Relaxed surfaces of V3Ni6Al (P21/m)

Miller indices refer to the conventional cell with roughly a = 8.1 Å, b = 3.6 Å, c = 8.1 Å, beta = 90.1°. A slab's termination, or an adsorbate's site, needn't be the most stable one. Unless it was free, the lattice is the bulk crystal's, which may come from another functional.

A (100) slab (4 Al, 24 Ni and 12 V atoms), relaxed in RPBE:
40
Lattice="3.6289 0 0 0 16.2846 0 0 0 21.8406" pbc="T T F"
Ni 0.907 0.789 7.408
Ni 0.907 8.932 7.408
Al 2.722 4.999 7.456
Al 2.722 13.141 7.456
Ni 2.722 2.495 8.071
Ni 0.907 6.563 8.145
Ni 2.722 10.637 8.071
Ni 0.907 14.705 8.145
V 2.722 8.1 8.821
V 2.722 16.242 8.821
Ni 0.907 4.145 8.854
Ni 0.907 12.287 8.854
V 0.907 1.701 9.625
V 0.907 9.843 9.625
Ni 2.722 5.771 9.785
Ni 2.722 13.914 9.785
V 2.722 3.263 10.508
V 2.722 11.405 10.508
Ni 0.907 7.358 10.561
Ni 0.907 15.5 10.561
Ni 2.722 0.784 11.28
V 0.907 4.879 11.333
Ni 2.722 8.926 11.28
V 0.907 13.022 11.333
Ni 0.907 2.371 12.055
Ni 0.907 10.513 12.055
V 2.722 6.441 12.216
V 2.722 14.584 12.216
V 0.907 0.042 13.02
Ni 2.722 3.997 12.987
V 0.907 8.184 13.02
Ni 2.722 12.14 12.987
Ni 2.722 1.579 13.695
Ni 2.722 9.721 13.695
Ni 0.907 5.647 13.769
Ni 0.907 13.789 13.769
Al 0.907 3.143 14.384
Ni 2.722 7.353 14.433
Al 0.907 11.286 14.384
Ni 2.722 15.495 14.433

A (100) slab with H added as an adsorbate (8 Al, 1 H, 48 Ni and 24 V atoms), relaxed in RPBE with the first 40 atoms held:
81
Lattice="7.2577 0 0 0 16.2846 0 0 0 21.8406" pbc="T T F"
Ni 0.907 0.789 6.158
Ni 4.536 0.789 6.158
Al 2.722 4.999 6.206
Al 6.351 4.999 6.206
Ni 0.907 8.932 6.158
Ni 4.536 8.932 6.158
Al 2.722 13.141 6.206
Al 6.351 13.141 6.206
Ni 2.722 2.495 6.821
Ni 6.351 2.495 6.821
Ni 2.722 10.637 6.821
Ni 6.351 10.637 6.821
Ni 0.907 6.563 6.895
Ni 4.536 6.563 6.895
Ni 0.907 14.705 6.895
Ni 4.536 14.705 6.895
Ni 0.907 4.145 7.604
Ni 4.536 4.145 7.604
V 2.722 8.1 7.571
V 6.351 8.1 7.571
Ni 0.907 12.287 7.604
Ni 4.536 12.287 7.604
V 2.722 16.242 7.571
V 6.351 16.242 7.571
V 0.907 1.701 8.375
V 4.536 1.701 8.375
V 0.907 9.843 8.375
V 4.536 9.843 8.375
Ni 2.722 5.771 8.535
Ni 6.351 5.771 8.535
Ni 2.722 13.914 8.535
Ni 6.351 13.914 8.535
V 2.722 3.263 9.258
V 6.351 3.263 9.258
Ni 0.907 7.358 9.311
Ni 4.536 7.358 9.311
V 2.722 11.405 9.258
V 6.351 11.405 9.258
Ni 0.907 15.5 9.311
Ni 4.536 15.5 9.311
Ni 2.723 0.783 10.031
Ni 6.35 0.783 10.031
Ni 2.718 8.921 10.031
Ni 6.354 8.921 10.031
V 0.907 4.867 10.079
V 4.536 4.88 10.08
V 0.907 13.02 10.086
V 4.536 13.022 10.085
Ni 0.907 2.365 10.806
Ni 4.536 2.375 10.81
Ni 0.907 10.5 10.806
Ni 4.536 10.515 10.801
V 2.708 6.432 10.961
V 6.364 6.432 10.961
V 2.719 14.584 10.968
V 6.353 14.584 10.968
Ni 2.715 4.006 11.74
Ni 6.357 4.006 11.74
Ni 2.719 12.142 11.737
Ni 6.353 12.142 11.737
V 0.907 0.045 11.776
V 4.536 0.043 11.77
V 0.907 8.182 11.839
V 4.536 8.188 11.769
Ni 2.725 1.583 12.447
Ni 6.347 1.583 12.447
Ni 2.742 9.732 12.435
Ni 6.33 9.732 12.435
Ni 4.536 5.653 12.507
Ni 0.907 13.786 12.525
Ni 4.536 13.792 12.523
Ni 0.907 5.636 12.574
Al 0.907 3.136 13.139
Al 4.536 3.153 13.133
Al 0.907 11.265 13.131
Al 4.536 11.298 13.136
Ni 2.736 7.335 13.18
Ni 6.336 7.335 13.18
Ni 2.723 15.496 13.186
Ni 6.349 15.496 13.186
H 0.907 7.151 13.496

A (100) slab with H added as an adsorbate (8 Al, 1 H, 48 Ni and 24 V atoms), relaxed in RPBE with the first 40 atoms held:
81
Lattice="7.2577 0 0 0 16.2846 0 0 0 21.8406" pbc="T T F"
Ni 0.907 0.789 6.158
Ni 4.536 0.789 6.158
Al 2.722 4.999 6.206
Al 6.351 4.999 6.206
Ni 0.907 8.932 6.158
Ni 4.536 8.932 6.158
Al 2.722 13.141 6.206
Al 6.351 13.141 6.206
Ni 2.722 2.495 6.821
Ni 6.351 2.495 6.821
Ni 2.722 10.637 6.821
Ni 6.351 10.637 6.821
Ni 0.907 6.563 6.895
Ni 4.536 6.563 6.895
Ni 0.907 14.705 6.895
Ni 4.536 14.705 6.895
Ni 0.907 4.145 7.604
Ni 4.536 4.145 7.604
V 2.722 8.1 7.571
V 6.351 8.1 7.571
Ni 0.907 12.287 7.604
Ni 4.536 12.287 7.604
V 2.722 16.242 7.571
V 6.351 16.242 7.571
V 0.907 1.701 8.375
V 4.536 1.701 8.375
V 0.907 9.843 8.375
V 4.536 9.843 8.375
Ni 2.722 5.771 8.535
Ni 6.351 5.771 8.535
Ni 2.722 13.914 8.535
Ni 6.351 13.914 8.535
V 2.722 3.263 9.258
V 6.351 3.263 9.258
Ni 0.907 7.358 9.311
Ni 4.536 7.358 9.311
V 2.722 11.405 9.258
V 6.351 11.405 9.258
Ni 0.907 15.5 9.311
Ni 4.536 15.5 9.311
Ni 2.722 0.782 10.032
Ni 6.35 0.783 10.03
Ni 2.718 8.922 10.044
Ni 6.357 8.923 10.037
V 0.902 4.871 10.084
V 4.543 4.876 10.075
V 0.907 13.02 10.083
V 4.536 13.023 10.078
Ni 0.907 2.366 10.808
Ni 4.537 2.37 10.807
Ni 0.91 10.504 10.812
Ni 4.521 10.514 10.818
V 2.715 6.421 10.953
V 6.367 6.433 10.972
V 2.722 14.578 10.968
V 6.35 14.585 10.967
Ni 2.72 3.99 11.738
Ni 6.35 3.992 11.739
V 4.552 8.192 11.736
Ni 2.723 12.137 11.738
Ni 6.347 12.144 11.726
V 0.907 0.046 11.775
V 4.536 0.046 11.773
V 0.925 8.175 11.819
Ni 2.721 1.578 12.449
Ni 6.352 1.579 12.447
Ni 6.34 9.726 12.441
Ni 0.914 5.644 12.518
Ni 4.532 5.62 12.522
Ni 2.73 9.738 12.518
Ni 0.904 13.798 12.522
Ni 4.539 13.796 12.522
Al 0.907 3.138 13.14
Al 4.535 3.136 13.14
Al 0.892 11.319 13.124
Al 4.55 11.313 13.138
Ni 2.861 7.311 13.201
Ni 6.292 7.346 13.182
Ni 2.724 15.494 13.187
Ni 6.347 15.496 13.188
H 1.971 8.668 13.537

A (100) slab with H added as an adsorbate (8 Al, 1 H, 48 Ni and 24 V atoms), relaxed in RPBE with the first 40 atoms held:
81
Lattice="7.2577 0 0 0 16.2846 0 0 0 21.8406" pbc="T T F"
Ni 0.907 0.789 6.158
Ni 4.536 0.789 6.158
Al 2.722 4.999 6.206
Al 6.351 4.999 6.206
Ni 0.907 8.932 6.158
Ni 4.536 8.932 6.158
Al 2.722 13.141 6.206
Al 6.351 13.141 6.206
Ni 2.722 2.495 6.821
Ni 6.351 2.495 6.821
Ni 2.722 10.637 6.821
Ni 6.351 10.637 6.821
Ni 0.907 6.563 6.895
Ni 4.536 6.563 6.895
Ni 0.907 14.705 6.895
Ni 4.536 14.705 6.895
Ni 0.907 4.145 7.604
Ni 4.536 4.145 7.604
V 2.722 8.1 7.571
V 6.351 8.1 7.571
Ni 0.907 12.287 7.604
Ni 4.536 12.287 7.604
V 2.722 16.242 7.571
V 6.351 16.242 7.571
V 0.907 1.701 8.375
V 4.536 1.701 8.375
V 0.907 9.843 8.375
V 4.536 9.843 8.375
Ni 2.722 5.771 8.535
Ni 6.351 5.771 8.535
Ni 2.722 13.914 8.535
Ni 6.351 13.914 8.535
V 2.722 3.263 9.258
V 6.351 3.263 9.258
Ni 0.907 7.358 9.311
Ni 4.536 7.358 9.311
V 2.722 11.405 9.258
V 6.351 11.405 9.258
Ni 0.907 15.5 9.311
Ni 4.536 15.5 9.311
Ni 2.722 0.783 10.032
Ni 6.351 0.783 10.031
Ni 2.722 8.925 10.048
Ni 6.351 8.921 10.036
V 0.899 4.874 10.081
V 4.544 4.874 10.081
V 0.907 13.019 10.08
V 4.536 13.019 10.08
Ni 0.904 2.369 10.809
Ni 4.54 2.369 10.809
Ni 0.919 10.505 10.817
Ni 4.524 10.505 10.817
V 2.722 6.417 10.937
V 6.351 6.437 10.975
V 2.722 14.576 10.968
V 6.351 14.584 10.967
Ni 2.722 3.982 11.731
Ni 2.722 12.135 11.738
Ni 6.351 12.139 11.723
V 0.905 0.046 11.773
V 4.538 0.046 11.773
Ni 6.351 4.008 11.752
V 0.919 8.172 11.769
V 4.524 8.172 11.769
Ni 6.351 1.582 12.449
Ni 6.351 9.716 12.434
Ni 2.722 1.576 12.45
Ni 0.945 5.642 12.519
Ni 4.498 5.642 12.519
Ni 0.904 13.794 12.521
Ni 4.54 13.794 12.521
Ni 2.722 9.735 12.554
Al 0.91 3.142 13.14
Al 4.534 3.142 13.14
Al 0.889 11.309 13.129
Al 4.554 11.309 13.129
Ni 6.351 7.341 13.178
Ni 2.722 7.355 13.235
Ni 2.722 15.492 13.184
Ni 6.351 15.497 13.188
H 2.722 8.871 13.895

A (100) slab with H added as an adsorbate (8 Al, 1 H, 48 Ni and 24 V atoms), relaxed in RPBE with the first 40 atoms held:
81
Lattice="7.2577 0 0 0 16.2846 0 0 0 21.8406" pbc="T T F"
Ni 0.907 0.789 6.158
Ni 4.536 0.789 6.158
Al 2.722 4.999 6.206
Al 6.351 4.999 6.206
Ni 0.907 8.932 6.158
Ni 4.536 8.932 6.158
Al 2.722 13.141 6.206
Al 6.351 13.141 6.206
Ni 2.722 2.495 6.821
Ni 6.351 2.495 6.821
Ni 2.722 10.637 6.821
Ni 6.351 10.637 6.821
Ni 0.907 6.563 6.895
Ni 4.536 6.563 6.895
Ni 0.907 14.705 6.895
Ni 4.536 14.705 6.895
Ni 0.907 4.145 7.604
Ni 4.536 4.145 7.604
V 2.722 8.1 7.571
V 6.351 8.1 7.571
Ni 0.907 12.287 7.604
Ni 4.536 12.287 7.604
V 2.722 16.242 7.571
V 6.351 16.242 7.571
V 0.907 1.701 8.375
V 4.536 1.701 8.375
V 0.907 9.843 8.375
V 4.536 9.843 8.375
Ni 2.722 5.771 8.535
Ni 6.351 5.771 8.535
Ni 2.722 13.914 8.535
Ni 6.351 13.914 8.535
V 2.722 3.263 9.258
V 6.351 3.263 9.258
Ni 0.907 7.358 9.311
Ni 4.536 7.358 9.311
V 2.722 11.405 9.258
V 6.351 11.405 9.258
Ni 0.907 15.5 9.311
Ni 4.536 15.5 9.311
Ni 2.721 0.783 10.031
Ni 6.351 0.783 10.031
Ni 2.72 8.925 10.015
Ni 6.352 8.925 10.015
V 0.907 4.877 10.082
V 4.536 4.881 10.086
V 0.907 13.022 10.089
V 4.536 13.015 10.094
Ni 0.907 2.369 10.807
Ni 4.536 2.37 10.807
Ni 4.536 10.513 10.792
Ni 0.907 10.535 10.862
V 2.717 6.439 10.969
V 6.355 6.439 10.969
V 2.731 14.575 10.968
V 6.341 14.575 10.968
Ni 2.723 3.998 11.739
Ni 6.349 3.998 11.739
Ni 2.683 12.133 11.743
Ni 6.389 12.133 11.743
V 4.536 0.045 11.77
V 0.907 0.05 11.77
V 0.907 8.203 11.753
V 4.536 8.184 11.767
Ni 2.721 1.581 12.447
Ni 6.351 1.581 12.447
Ni 2.734 9.72 12.395
Ni 6.338 9.72 12.395
Ni 0.907 5.65 12.526
Ni 4.536 5.652 12.524
Ni 0.907 13.807 12.505
Ni 4.536 13.784 12.53
Al 0.907 3.148 13.136
Al 4.536 3.143 13.137
Al 4.536 11.296 13.115
Ni 2.715 7.363 13.179
Ni 6.357 7.363 13.179
Ni 2.72 15.496 13.181
Ni 6.352 15.496 13.181
Al 0.907 11.239 13.368
H 0.907 11.574 14.946

A (100) slab with N added as an adsorbate (8 Al, 1 N, 48 Ni and 24 V atoms), relaxed in RPBE with the first 40 atoms held:
81
Lattice="7.2577 0 0 0 16.2846 0 0 0 21.8406" pbc="T T F"
Ni 0.907 0.789 6.158
Ni 4.536 0.789 6.158
Al 2.722 4.999 6.206
Al 6.351 4.999 6.206
Ni 0.907 8.932 6.158
Ni 4.536 8.932 6.158
Al 2.722 13.141 6.206
Al 6.351 13.141 6.206
Ni 2.722 2.495 6.821
Ni 6.351 2.495 6.821
Ni 2.722 10.637 6.821
Ni 6.351 10.637 6.821
Ni 0.907 6.563 6.895
Ni 4.536 6.563 6.895
Ni 0.907 14.705 6.895
Ni 4.536 14.705 6.895
Ni 0.907 4.145 7.604
Ni 4.536 4.145 7.604
V 2.722 8.1 7.571
V 6.351 8.1 7.571
Ni 0.907 12.287 7.604
Ni 4.536 12.287 7.604
V 2.722 16.242 7.571
V 6.351 16.242 7.571
V 0.907 1.701 8.375
V 4.536 1.701 8.375
V 0.907 9.843 8.375
V 4.536 9.843 8.375
Ni 2.722 5.771 8.535
Ni 6.351 5.771 8.535
Ni 2.722 13.914 8.535
Ni 6.351 13.914 8.535
V 2.722 3.263 9.258
V 6.351 3.263 9.258
Ni 0.907 7.358 9.311
Ni 4.536 7.358 9.311
V 2.722 11.405 9.258
V 6.351 11.405 9.258
Ni 0.907 15.5 9.311
Ni 4.536 15.5 9.311
Ni 2.722 0.782 10.04
Ni 6.351 0.82 9.965
Ni 2.722 8.926 10.026
Ni 6.351 8.919 10.023
V 0.906 4.883 10.08
V 4.538 4.883 10.08
V 0.895 13.002 10.072
V 4.548 13.002 10.072
Ni 0.914 2.37 10.81
Ni 4.529 2.37 10.81
Ni 0.891 10.504 10.806
Ni 4.553 10.504 10.806
V 2.722 14.559 10.924
V 2.722 6.448 10.962
V 6.351 6.449 10.962
V 6.351 14.607 11.015
Ni 2.722 4.016 11.721
Ni 6.351 4.014 11.724
Ni 2.722 12.039 11.669
V 0.904 0.01 11.808
V 4.539 0.01 11.808
V 0.908 8.186 11.776
V 4.535 8.186 11.776
Ni 6.351 12.18 11.811
Ni 2.722 9.699 12.444
Ni 6.351 9.712 12.441
Ni 2.722 1.594 12.469
Ni 6.351 1.691 12.491
Ni 0.909 5.664 12.516
Ni 4.535 5.664 12.516
Ni 1.088 13.652 12.519
Ni 4.356 13.652 12.519
N 6.351 16.069 12.491
Al 0.932 3.187 13.129
Al 4.511 3.187 13.129
Ni 2.722 7.341 13.191
Ni 6.351 7.35 13.187
Al 0.913 11.239 13.16
Al 4.531 11.239 13.16
Ni 2.722 15.497 13.156
Ni 6.351 14.521 13.459

A (100) slab with N added as an adsorbate (8 Al, 1 N, 48 Ni and 24 V atoms), relaxed in RPBE with the first 40 atoms held:
81
Lattice="7.2577 0 0 0 16.2846 0 0 0 21.8406" pbc="T T F"
Ni 0.907 0.789 6.158
Ni 4.536 0.789 6.158
Al 2.722 4.999 6.206
Al 6.351 4.999 6.206
Ni 0.907 8.932 6.158
Ni 4.536 8.932 6.158
Al 2.722 13.141 6.206
Al 6.351 13.141 6.206
Ni 2.722 2.495 6.821
Ni 6.351 2.495 6.821
Ni 2.722 10.637 6.821
Ni 6.351 10.637 6.821
Ni 0.907 6.563 6.895
Ni 4.536 6.563 6.895
Ni 0.907 14.705 6.895
Ni 4.536 14.705 6.895
Ni 0.907 4.145 7.604
Ni 4.536 4.145 7.604
V 2.722 8.1 7.571
V 6.351 8.1 7.571
Ni 0.907 12.287 7.604
Ni 4.536 12.287 7.604
V 2.722 16.242 7.571
V 6.351 16.242 7.571
V 0.907 1.701 8.375
V 4.536 1.701 8.375
V 0.907 9.843 8.375
V 4.536 9.843 8.375
Ni 2.722 5.771 8.535
Ni 6.351 5.771 8.535
Ni 2.722 13.914 8.535
Ni 6.351 13.914 8.535
V 2.722 3.263 9.258
V 6.351 3.263 9.258
Ni 0.907 7.358 9.311
Ni 4.536 7.358 9.311
V 2.722 11.405 9.258
V 6.351 11.405 9.258
Ni 0.907 15.5 9.311
Ni 4.536 15.5 9.311
Ni 2.722 0.784 10.031
Ni 6.35 0.784 10.031
Ni 2.73 8.924 10.031
Ni 6.342 8.924 10.031
V 0.907 4.885 10.097
V 4.536 4.858 10.065
V 0.907 13.019 10.081
V 4.536 13.027 10.084
Ni 0.907 2.368 10.805
Ni 4.536 2.373 10.813
Ni 0.907 10.517 10.809
Ni 4.536 10.525 10.805
V 2.747 6.425 10.96
V 6.325 6.425 10.96
V 2.71 14.585 10.967
V 6.362 14.585 10.967
Ni 2.714 3.997 11.738
Ni 6.359 3.997 11.738
Ni 2.719 12.144 11.739
Ni 6.353 12.144 11.739
V 4.536 0.025 11.763
V 0.907 0.056 11.784
V 0.907 8.179 11.819
V 4.536 8.185 11.764
Ni 2.738 1.573 12.449
Ni 6.334 1.573 12.449
Ni 2.764 9.735 12.442
Ni 6.308 9.735 12.442
Ni 4.536 5.647 12.534
Ni 0.907 13.791 12.527
Ni 4.536 13.797 12.517
Ni 0.907 5.583 12.616
Al 0.907 3.095 13.144
Al 4.536 3.161 13.141
Al 0.907 11.279 13.126
Al 4.536 11.316 13.139
Ni 2.72 15.49 13.188
Ni 6.352 15.49 13.188
Ni 2.802 7.255 13.277
Ni 6.271 7.255 13.277
N 0.907 7.285 13.42

A (100) slab (8 Al, 48 Ni and 24 V atoms), relaxed in RPBE with the first 40 atoms held:
80
Lattice="7.2577 0 0 0 16.2846 0 0 0 21.8406" pbc="T T F"
Ni 0.907 0.789 6.158
Ni 4.536 0.789 6.158
Al 2.722 4.999 6.206
Al 6.351 4.999 6.206
Ni 0.907 8.932 6.158
Ni 4.536 8.932 6.158
Al 2.722 13.141 6.206
Al 6.351 13.141 6.206
Ni 2.722 2.495 6.821
Ni 6.351 2.495 6.821
Ni 2.722 10.637 6.821
Ni 6.351 10.637 6.821
Ni 0.907 6.563 6.895
Ni 4.536 6.563 6.895
Ni 0.907 14.705 6.895
Ni 4.536 14.705 6.895
Ni 0.907 4.145 7.604
Ni 4.536 4.145 7.604
V 2.722 8.1 7.571
V 6.351 8.1 7.571
Ni 0.907 12.287 7.604
Ni 4.536 12.287 7.604
V 2.722 16.242 7.571
V 6.351 16.242 7.571
V 0.907 1.701 8.375
V 4.536 1.701 8.375
V 0.907 9.843 8.375
V 4.536 9.843 8.375
Ni 2.722 5.771 8.535
Ni 6.351 5.771 8.535
Ni 2.722 13.914 8.535
Ni 6.351 13.914 8.535
V 2.722 3.263 9.258
V 6.351 3.263 9.258
Ni 0.907 7.358 9.311
Ni 4.536 7.358 9.311
V 2.722 11.405 9.258
V 6.351 11.405 9.258
Ni 0.907 15.5 9.311
Ni 4.536 15.5 9.311
Ni 2.722 0.782 10.031
Ni 6.351 0.781 10.031
Ni 2.722 8.924 10.031
Ni 6.351 8.924 10.031
V 0.907 4.877 10.085
V 4.536 4.877 10.085
V 0.908 13.019 10.084
V 4.536 13.019 10.084
Ni 0.907 2.367 10.807
Ni 4.536 2.367 10.807
Ni 0.907 10.509 10.807
Ni 4.536 10.509 10.807
V 2.722 6.438 10.968
V 6.351 6.438 10.968
V 2.722 14.58 10.968
V 6.351 14.579 10.968
Ni 2.722 3.994 11.739
Ni 6.351 3.994 11.738
Ni 2.722 12.135 11.737
Ni 6.351 12.136 11.738
V 0.909 0.041 11.772
V 4.534 0.041 11.772
V 0.907 8.183 11.772
V 4.536 8.183 11.772
Ni 2.722 1.577 12.447
Ni 6.351 1.576 12.446
Ni 2.722 9.719 12.447
Ni 6.351 9.719 12.447
Ni 0.907 5.643 12.524
Ni 4.536 5.643 12.524
Ni 0.908 13.785 12.523
Ni 4.535 13.785 12.523
Al 0.907 3.14 13.137
Al 4.537 3.14 13.137
Al 0.907 11.281 13.137
Al 4.536 11.281 13.137
Ni 2.722 7.348 13.185
Ni 6.351 7.349 13.185
Ni 2.722 15.491 13.185
Ni 6.351 15.489 13.182

A (100) slab (8 Al, 48 Ni and 24 V atoms), relaxed in r2SCAN:
80
Lattice="3.5743 0 0 0 15.9758 0 0 0 29.6932" pbc="T T F"
Ni 0.894 0.796 7.433
Al 2.681 4.903 7.449
Ni 0.894 8.784 7.433
Al 2.681 12.891 7.449
Ni 2.681 2.453 8.074
Ni 0.894 6.435 8.128
Ni 2.681 10.441 8.074
Ni 0.894 14.422 8.128
Ni 0.894 4.062 8.819
V 2.681 7.934 8.785
Ni 0.894 12.05 8.819
V 2.681 15.922 8.785
V 0.894 1.653 9.615
V 0.894 9.641 9.615
Ni 2.681 5.653 9.723
Ni 2.681 13.641 9.723
V 2.681 3.195 10.466
Ni 0.894 7.202 10.479
V 2.681 11.183 10.466
Ni 0.894 15.19 10.479
Ni 2.681 0.763 11.22
Ni 2.681 8.751 11.22
V 0.894 4.768 11.287
V 0.894 12.756 11.287
Ni 0.894 2.336 12.03
Ni 0.894 10.324 12.03
V 2.681 6.293 12.098
V 2.681 14.28 12.098
V 0.894 -0.001 12.865
Ni 2.681 3.915 12.937
V 0.894 7.987 12.865
Ni 2.681 11.903 12.937
Ni 2.681 1.492 13.59
Ni 2.681 9.48 13.59
Ni 0.894 5.562 13.745
Ni 0.894 13.55 13.745
Al 0.894 3.057 14.383
Ni 2.681 7.206 14.443
Al 0.894 11.045 14.383
Ni 2.681 15.194 14.443
Ni 0.894 0.778 15.251
Al 2.681 4.927 15.31
Ni 0.894 8.766 15.251
Al 2.681 12.915 15.31
Ni 2.681 2.423 15.948
Ni 2.681 10.41 15.948
Ni 0.894 6.493 16.103
Ni 0.894 14.48 16.103
Ni 0.894 4.07 16.756
V 2.681 7.985 16.828
Ni 0.894 12.058 16.756
V 2.681 15.973 16.828
V 0.894 1.692 17.595
V 0.894 9.68 17.595
Ni 2.681 5.648 17.663
Ni 2.681 13.636 17.663
V 2.681 3.216 18.407
V 2.681 11.204 18.407
Ni 0.894 7.221 18.473
Ni 0.894 15.209 18.473
Ni 2.681 0.782 19.214
V 0.894 4.789 19.228
Ni 2.681 8.77 19.214
V 0.894 12.777 19.228
Ni 0.894 2.331 19.97
Ni 0.894 10.319 19.97
V 2.681 6.331 20.078
V 2.681 14.319 20.078
V 0.894 0.05 20.908
Ni 2.681 3.922 20.874
V 0.894 8.038 20.908
Ni 2.681 11.91 20.874
Ni 2.681 1.55 21.565
Ni 0.894 5.531 21.619
Ni 2.681 9.538 21.565
Ni 0.894 13.519 21.619
Al 0.894 3.081 22.244
Al 0.894 11.069 22.244
Ni 2.681 7.189 22.26
Ni 2.681 15.176 22.26

A (101) slab (8 Al, 48 Ni and 24 V atoms), relaxed in r2SCAN:
80
Lattice="3.5743 0 0 0 22.5693 0 0 0 25.2926" pbc="T T F"
Ni 0.894 4.816 7.431
Ni 0.894 16.1 7.431
Al 0.894 10.301 7.452
Al 0.894 21.586 7.452
Ni 2.681 3.114 7.904
Ni 2.681 14.399 7.904
Ni 2.681 8.704 7.955
Ni 2.681 19.989 7.955
Ni 0.894 1.387 8.371
V 0.894 7.091 8.386
Ni 0.894 12.672 8.371
V 0.894 18.375 8.386
Ni 2.681 10.962 8.917
Ni 2.681 22.246 8.917
V 2.681 5.362 8.986
V 2.681 16.647 8.986
V 0.894 3.697 9.561
Ni 0.894 9.273 9.617
V 0.894 14.982 9.561
Ni 0.894 20.558 9.617
V 2.681 1.968 10.057
Ni 2.681 7.612 10.09
V 2.681 13.252 10.057
Ni 2.681 18.896 10.09
V 0.894 0.324 10.587
V 0.894 11.608 10.587
Ni 0.894 5.971 10.724
Ni 0.894 17.255 10.724
V 2.681 9.861 11.245
V 2.681 21.145 11.245
Ni 2.681 4.236 11.313
Ni 2.681 15.52 11.313
Ni 0.894 2.49 11.805
Ni 0.894 8.27 11.803
Ni 0.894 13.774 11.805
Ni 0.894 19.554 11.803
Al 2.681 6.621 12.318
Al 2.681 17.905 12.318
Ni 2.681 0.817 12.362
Ni 2.681 12.101 12.362
Ni 0.894 10.468 12.93
Ni 0.894 21.753 12.93
Al 0.894 4.664 12.974
Al 0.894 15.949 12.974
Ni 2.681 3.015 13.49
Ni 2.681 8.795 13.488
Ni 2.681 14.3 13.49
Ni 2.681 20.08 13.488
V 0.894 1.424 14.047
Ni 0.894 7.049 13.98
V 0.894 12.709 14.047
Ni 0.894 18.334 13.98
Ni 2.681 5.314 14.569
Ni 2.681 16.598 14.569
V 2.681 10.961 14.706
V 2.681 22.246 14.706
Ni 0.894 3.673 15.202
V 0.894 9.317 15.236
Ni 0.894 14.958 15.202
V 0.894 20.602 15.236
Ni 2.681 2.011 15.675
V 2.681 7.587 15.732
Ni 2.681 13.296 15.675
V 2.681 18.872 15.732
V 0.894 5.922 16.306
V 0.894 17.207 16.306
Ni 0.894 0.323 16.376
Ni 0.894 11.608 16.376
V 2.681 4.194 16.906
Ni 2.681 9.898 16.922
V 2.681 15.479 16.906
Ni 2.681 21.182 16.922
Ni 0.894 2.58 17.338
Ni 0.894 13.865 17.338
Ni 0.894 8.171 17.388
Ni 0.894 19.455 17.388
Al 2.681 0.984 17.84
Al 2.681 12.268 17.84
Ni 2.681 6.469 17.862
Ni 2.681 17.754 17.862

A (001) slab (4 Al, 24 Ni and 12 V atoms), relaxed in r2SCAN:
40
Lattice="3.5743 0 0 0 7.9747 0 0 0 30.6869" pbc="T T F"
Ni 0.894 5.918 7.529
V 2.681 7.731 8.084
Al 0.894 3.577 8.313
Ni 0.894 1.204 9.049
Ni 2.681 5.138 8.967
V 0.894 6.787 9.645
Ni 2.681 2.755 9.753
Ni 2.681 0.388 10.566
Ni 0.894 4.392 10.606
V 0.894 2.013 11.313
V 2.681 5.955 11.374
Ni 2.681 3.567 12.121
Ni 0.894 7.579 12.125
Ni 0.894 5.231 12.876
V 2.681 1.209 13.021
Ni 2.681 6.799 13.703
Ni 0.894 2.865 13.76
Al 2.681 4.44 14.409
V 0.894 0.424 14.555
Ni 0.894 5.91 15.28
Ni 2.681 2.069 15.407
V 2.681 7.554 16.132
Al 0.894 3.539 16.278
Ni 2.681 5.113 16.926
Ni 0.894 1.179 16.984
V 0.894 6.769 17.666
Ni 2.681 2.748 17.811
Ni 2.681 0.399 18.562
Ni 0.894 4.412 18.566
V 0.894 2.023 19.313
V 2.681 5.966 19.374
Ni 2.681 3.586 20.081
Ni 0.894 7.591 20.121
Ni 0.894 5.223 20.934
V 2.681 1.191 21.042
Ni 2.681 6.774 21.638
Ni 0.894 2.84 21.72
Al 2.681 4.401 22.374
V 0.894 0.247 22.604
Ni 2.681 2.06 23.158

A (201) slab (8 Al, 48 Ni and 24 V atoms, net moment 2.6 μB), relaxed in r2SCAN:
80
Lattice="3.5743 0 0 0 17.8523 0 0 0 29.0325" pbc="T T F"
Ni 0.894 9.926 7.517
Ni 2.681 11.664 7.457
Ni 0.894 13.422 7.48
Ni 2.681 15.167 7.496
Ni 0.894 16.918 7.535
V 0.894 0.924 9.147
Ni 0.894 8.107 9.14
V 2.681 9.734 9.103
Ni 2.681 2.579 9.184
Al 0.894 4.231 9.165
Al 2.681 6.447 9.165
V 0.894 11.618 9.158
V 2.681 13.402 9.203
V 0.894 15.204 9.249
V 2.681 16.966 9.193
Ni 2.681 4.454 10.823
Ni 0.894 6.253 10.804
Ni 2.681 0.92 10.924
Ni 2.681 8.071 10.936
Ni 0.894 2.656 10.965
Ni 0.894 9.812 10.961
Ni 2.681 11.54 10.958
Ni 0.894 13.327 10.985
Ni 0.894 17.006 11.028
Ni 2.681 15.162 11.069
V 0.894 4.519 12.647
Ni 0.894 1.013 12.739
V 2.681 2.677 12.724
V 2.681 6.223 12.69
V 0.894 8 12.739
Ni 2.681 13.273 12.736
Al 0.894 15.042 12.743
Al 2.681 17.126 12.723
V 2.681 9.716 12.804
V 0.894 11.584 12.763
Ni 2.681 15.175 14.419
Ni 0.894 17.007 14.416
Ni 2.681 0.952 14.515
Ni 0.894 2.697 14.529
Ni 2.681 4.421 14.503
Ni 0.894 6.166 14.517
Ni 2.681 11.594 14.504
Ni 0.894 13.376 14.529
Ni 2.681 7.963 14.616
Ni 0.894 9.795 14.613
V 0.894 15.254 16.229
V 0.894 0.895 16.342
V 0.894 4.442 16.308
Ni 2.681 6.105 16.294
Al 0.894 7.844 16.31
Al 2.681 9.928 16.29
Ni 0.894 11.697 16.296
V 2.681 13.386 16.269
V 2.681 16.97 16.294
V 2.681 2.6 16.386
Ni 2.681 7.964 18.004
Ni 0.894 9.808 17.964
Ni 2.681 11.643 18.048
Ni 2.681 4.462 18.068
Ni 0.894 6.198 18.108
Ni 0.894 13.431 18.074
Ni 2.681 15.159 18.072
Ni 0.894 16.899 18.096
Ni 2.681 0.865 18.229
Ni 0.894 2.664 18.21
Ni 0.894 4.539 19.849
V 0.894 8.004 19.839
V 2.681 9.766 19.783
V 0.894 11.569 19.829
Al 0.894 0.671 19.868
Al 2.681 2.887 19.868
V 2.681 6.194 19.886
V 2.681 13.352 19.875
V 0.894 15.236 19.93
Ni 2.681 16.863 19.893
Ni 2.681 8.053 21.497
Ni 0.894 9.803 21.536
Ni 2.681 15.045 21.515
Ni 2.681 11.548 21.552
Ni 0.894 13.306 21.575
